Relaxed surfaces of Ta3Re2B2 (Cmmm)

Miller indices refer to the conventional cell with roughly a = 3.2 Å, b = 18.0 Å, c = 3.2 Å. A slab's termination, or an adsorbate's site, needn't be the most stable one. Unless it was free, the lattice is the bulk crystal's, which may come from another functional.

A (111) slab (10 B, 10 Re and 15 Ta atoms), relaxed in r2SCAN:
35
Lattice="4.5226 0 0 1.0992 9.0619 0 0 0 24.869" pbc="T T F"
B 1.089 5.439 7.51
Ta 3.319 6.197 7.671
Ta 2.256 0.291 7.913
Re 1.075 7.763 7.859
B 4.511 4.186 8.086
Re 4.526 1.833 8.244
Ta 2.237 3.477 8.35
B 3.352 5.1 9.726
Ta 1.099 5.886 9.829
Re 3.367 7.502 9.998
Ta 0.02 0.01 10.162
Re 2.278 1.54 10.377
Ta 4.533 3.187 10.546
B 2.264 3.97 10.657
B 1.159 4.806 11.958
Ta 3.414 5.593 12.06
Re 1.158 7.221 12.248
Ta 3.423 8.78 12.434
Re 4.589 1.277 12.621
Ta 2.334 2.905 12.809
B 4.588 3.692 12.911
B 3.483 4.528 14.212
Ta 1.214 5.311 14.323
Re 3.47 6.958 14.492
Ta 1.206 8.488 14.707
Re 2.38 0.996 14.871
Ta 4.649 2.612 15.04
B 2.396 3.398 15.143
Ta 3.511 5.021 16.519
Re 1.222 6.665 16.625
B 1.237 4.312 16.783
Re 0.15 0.735 17.01
Ta 3.492 8.207 16.956
Ta 2.429 2.302 17.198
B 4.659 3.059 17.359

A (101) slab (20 B, 20 Re and 30 Ta atoms), relaxed in r2SCAN:
70
Lattice="4.5226 0 0 0 17.9823 0 0 0 25.0719" pbc="T T F"
Ta 1.152 8.991 7.441
B 3.417 5.095 7.498
B 3.417 12.887 7.498
Ta 1.133 5.854 7.589
Re 3.407 7.432 7.588
Re 3.407 10.55 7.588
Ta 1.133 12.128 7.589
B 2.331 3.884 8.154
B 2.331 14.098 8.154
Ta 0.074 0 8.516
Re 2.333 1.601 8.645
Ta 0.056 3.252 8.561
Ta 0.056 14.73 8.561
Re 2.333 16.381 8.645
Re 1.165 7.432 9.75
Ta 3.436 8.991 9.741
Re 1.165 10.55 9.75
B 1.145 5.025 9.764
Ta 3.42 5.801 9.765
Ta 3.42 12.181 9.765
B 1.145 12.957 9.764
Ta 2.357 0 10.748
Re 0.09 1.56 10.797
Ta 2.341 3.204 10.772
B 0.069 4.005 10.806
B 0.069 13.977 10.806
Ta 2.341 14.779 10.772
Re 0.09 16.423 10.797
B 3.48 4.99 12
Ta 1.209 5.784 12.011
Re 3.476 7.421 12.014
Ta 1.214 8.991 12.048
Re 3.476 10.561 12.014
Ta 1.209 12.198 12.011
B 3.48 12.992 12
Ta 0.137 0 13.024
Re 2.398 1.57 13.057
Ta 0.142 3.207 13.061
B 2.394 4.001 13.072
B 2.394 13.981 13.072
Ta 0.142 14.775 13.061
Re 2.398 16.412 13.057
B 1.282 4.986 14.266
Ta 3.533 5.788 14.3
Re 1.261 7.431 14.275
Ta 3.516 8.991 14.324
Re 1.261 10.551 14.275
Ta 3.533 12.195 14.3
B 1.282 12.996 14.266
Ta 2.437 0 15.331
Re 0.186 1.559 15.322
Ta 2.453 3.19 15.307
B 0.206 3.966 15.308
B 0.206 14.016 15.308
Ta 2.453 14.792 15.307
Re 0.186 16.423 15.322
Re 3.541 7.39 16.427
Re 3.541 10.592 16.427
Ta 1.295 5.739 16.511
Ta 1.295 12.243 16.511
Ta 1.277 8.991 16.555
B 3.543 5.107 16.918
B 3.543 12.875 16.918
Re 2.466 1.559 17.484
Ta 0.218 3.137 17.483
Ta 0.218 14.845 17.483
Re 2.466 16.423 17.484
Ta 0.199 0 17.631
B 2.456 3.896 17.574
B 2.456 14.086 17.574

A (061) slab (10 B, 10 Re and 15 Ta atoms), relaxed in r2SCAN:
35
Lattice="3.1531 0 0 -1.5766 13.2456 0 0 0 24.4302" pbc="T T F"
B 0 2.232 7.496
B 1.577 1.574 7.824
Ta 1.577 8.544 7.803
Ta 1.577 13.04 7.789
Re 0 10.745 7.905
Ta 1.577 3.978 7.966
Re 0 6.324 7.984
B 0 4.58 9.634
Ta 0 2.179 9.862
Ta 1.577 10.853 10.019
Re 0 13.143 9.964
Ta 1.577 6.316 10.131
Re 0 8.604 10.083
B 1.577 3.894 10.325
B 0 6.973 11.866
Ta 0 4.549 12.03
Ta 0 0 12.215
Re 1.577 2.257 12.15
Re 0 10.989 12.28
Ta 1.577 8.696 12.4
B 1.577 6.273 12.565
B 0 9.351 14.106
Re 1.577 4.642 14.347
Ta 0 6.93 14.299
Ta 0 2.393 14.412
Re 1.577 0.102 14.467
Ta 1.577 11.067 14.568
B 1.577 8.666 14.796
Re 1.577 6.921 16.447
Re 1.577 2.501 16.526
Ta 0 9.267 16.464
Ta 0 0.205 16.641
Ta 0 4.702 16.627
B 0 11.671 16.606
B 1.577 11.014 16.934

A (010) slab (4 B, 4 Re and 6 Ta atoms), relaxed in r2SCAN:
14
Lattice="3.1531 0 0 0 3.2422 0 0 0 31.8921" pbc="T T F"
B 0 1.621 7.699
Ta 1.577 0 8.166
Re 0 1.621 9.943
Ta 1.577 0 11.437
Re 0 1.621 13.026
Ta 1.577 0 14.656
B 0 1.621 15.444
B 1.577 1.621 16.448
Ta 0 0 17.236
Re 1.577 1.621 18.866
Ta 0 0 20.455
Re 1.577 1.621 21.95
Ta 0 0 23.726
B 1.577 1.621 24.193

A (170) slab (12 B, 12 Re and 18 Ta atoms), relaxed in r2SCAN:
42
Lattice="3.2422 0 0 0 14.2349 0 0 0 25.854" pbc="T T F"
Ta 0 12.178 7.576
Re 1.621 0.241 7.843
Ta 0 2.45 7.884
B 1.621 10.508 7.917
B 1.621 8.667 8.152
Re 1.621 4.61 8.251
Ta 0 6.939 8.457
Ta 0 9.758 9.396
B 1.621 8.043 9.848
Re 1.621 12.042 9.751
Ta 0 0.043 9.922
B 1.621 6.218 10.038
Re 1.621 2.236 10.15
Ta 0 4.476 10.395
Ta 0 7.315 11.441
Re 1.621 9.57 11.725
B 1.621 5.597 11.809
Ta 0 11.788 11.929
B 1.621 3.749 12.04
Re 1.621 14.023 12.15
Ta 0 2.029 12.436
Ta 0 4.873 13.418
Re 1.621 7.113 13.704
B 1.621 3.152 13.814
Ta 0 9.348 13.925
B 1.621 1.305 14.045
Re 1.621 11.566 14.129
Ta 0 13.821 14.413
Ta 0 2.425 15.459
Re 1.621 4.666 15.704
B 1.621 0.683 15.816
Ta 0 6.858 15.932
B 1.621 13.093 16.006
Re 1.621 9.095 16.103
Ta 0 11.378 16.458
Ta 0 14.197 17.397
Re 1.621 2.292 17.603
B 1.621 12.469 17.702
B 1.621 10.628 17.937
Ta 0 4.452 17.97
Re 1.621 6.66 18.011
Ta 0 8.958 18.278

A (131) slab (20 B, 20 Re and 30 Ta atoms), relaxed in r2SCAN:
70
Lattice="4.5226 0 0 2.0724 19.2184 0 0 0 25.4751" pbc="T T F"
Ta 0.077 0.082 7.621
Re 2.347 1.508 8.128
B 3.423 5.152 8.215
Re 5.601 11.226 8.157
B 2.185 14.746 8.278
B 2.34 3.8 8.384
Ta 4.58 3.08 8.61
Ta 1.137 5.821 8.587
Ta 4.396 15.445 8.556
Ta 3.323 12.641 8.668
B 5.588 13.432 8.686
Re 2.17 16.972 9.031
Re 3.399 7.34 9.095
Ta 4.44 18.398 9.422
Ta 1.139 8.847 9.502
Re 0.094 0.679 10.099
Re 3.379 10.274 10.071
B 1.146 4.292 10.341
B 4.456 13.903 10.309
Ta 2.338 2.216 10.645
Ta 3.42 5.008 10.584
Ta 5.628 11.833 10.633
Ta 2.19 14.622 10.614
B 4.592 2.971 10.968
B 3.367 12.581 10.977
Re 1.164 6.541 11.141
Re 4.462 16.154 11.131
Ta 3.435 8.015 11.645
Ta 2.206 17.63 11.648
Re 1.167 9.475 12.189
Re 4.468 19.087 12.2
B 3.477 3.471 12.408
B 2.255 13.08 12.408
Ta 1.209 4.215 12.68
Ta 4.509 13.83 12.694
Ta 4.665 1.406 12.795
Ta 3.437 11.009 12.781
B 2.396 2.15 13.067
B 5.691 11.76 13.067
Re 3.478 5.753 13.275
Re 2.256 15.364 13.286
Ta 1.218 7.21 13.828
Ta 4.511 16.825 13.83
Re 3.484 8.685 14.344
Re 2.259 18.299 14.334
B 1.281 2.65 14.507
B 4.579 12.259 14.498
Ta 3.536 3.405 14.83
Ta 2.318 13.007 14.842
Ta 2.454 0.613 14.891
Ta 1.233 10.217 14.861
B 0.205 1.329 15.134
B 3.49 10.936 15.166
Re 1.257 4.942 15.376
Re 4.567 14.566 15.404
Ta 2.284 15.992 15.973
Ta 3.506 6.442 16.053
Re 1.253 7.868 16.444
Re 4.547 17.5 16.381
B 2.358 11.408 16.789
Ta 4.623 12.198 16.807
Ta 1.294 2.541 16.865
Ta 3.55 9.395 16.919
Ta 2.287 19.018 16.888
B 3.533 1.821 17.091
B 1.238 10.094 17.197
B 2.45 0.469 17.26
Re 3.526 4.113 17.347
Re 2.345 13.614 17.318
Ta 1.274 5.539 17.854

A (150) slab (10 B, 10 Re and 15 Ta atoms), relaxed in r2SCAN:
35
Lattice="3.2422 0 0 0 11.9574 0 0 0 26.2219" pbc="T T F"
B 1.621 8.185 7.651
Ta 0 6.601 8.152
Ta 0 2.114 8.279
Re 1.621 4.281 8.326
Ta 0 9.554 8.598
Re 1.621 11.945 8.597
B 1.621 7.926 9.362
B 1.621 6.15 9.846
Ta 0 4.489 10.471
Re 1.621 2.245 10.567
Ta 0 0.023 10.676
Re 1.621 9.734 10.894
Ta 0 7.468 11.026
B 1.621 5.836 11.671
B 1.621 4.05 12.202
Ta 0 2.41 12.842
Re 1.621 0.143 12.925
Ta 0 9.879 13.111
Re 1.621 7.657 13.297
Ta 0 5.39 13.379
B 1.621 3.751 14.02
B 1.621 1.964 14.551
Ta 0 0.332 15.196
Re 1.621 10.023 15.327
Ta 0 7.777 15.546
Re 1.621 5.555 15.655
Ta 0 3.311 15.751
B 1.621 1.65 16.376
B 1.621 11.831 16.86
Re 1.621 7.812 17.625
Ta 0 10.204 17.624
Re 1.621 3.519 17.896
Ta 0 5.686 17.942
Ta 0 1.199 18.07
B 1.621 11.572 18.571
